Relaxed surfaces of MgTe (P63/mmc)

Miller indices refer to the conventional cell with roughly a = 4.9 Å, c = 6.0 Å. A slab's termination, or an adsorbate's site, needn't be the most stable one. Unless it was free, the lattice is the bulk crystal's, which may come from another functional.

A (0001) slab (6 Mg and 6 Te atoms), relaxed in r2SCAN+rVV10 with the first 4 atoms held:
12
Lattice="4.8492 0 0 -2.4246 4.1996 0 0 0 29.7563" pbc="T T F"
Te 2.425 1.4 13.335
Mg 0 2.8 13.335
Mg 2.425 1.4 16.422
Te 0 2.8 16.422
Te 2.425 1.4 6.882
Mg 0 2.8 7.366
Mg 2.425 1.4 9.857
Te 0 2.8 10.226
Te 2.425 1.4 19.531
Mg 0 2.8 19.899
Mg 2.425 1.4 22.39
Te 0 2.8 22.875
